Relaxed crystal structures

In3SbS2 (Cc), relaxed in r2SCAN+rVV10:
{"group": "Cc", "cell": {"a": 11.749, "b": 7.721, "c": 7.479, "beta": 95.84}, "sites": [["In", "4a", 0.157, 0.1527, 0.28], ["In", "4a", 0.9112, 0.1118, 0.3312], ["In", "4a", 1.0271, 0.6578, 0.2378], ["Sb", "4a", 0.2242, 0.1773, 0.656], ["S", "4a", 0.839, 0.1805, 0.6639], ["S", "4a", 0.0255, 0.3739, 0.0725]]}

In3SbS2 (Cmc21), relaxed in r2SCAN+rVV10:
{"group": "Cmc2_1", "cell": {"a": 4.216, "b": 26.419, "c": 7.057}, "sites": [["In", "4a", 0, 0.283, -0.0339], ["In", "4a", 0, 0.3743, 0.5176], ["In", "4a", 0, 0.9432, 0], ["Sb", "4a", 0, 0.2775, 0.3573], ["S", "4a", 0, 0.9177, 0.4073], ["S", "4a", 0, 0.3737, 0.8737]]}
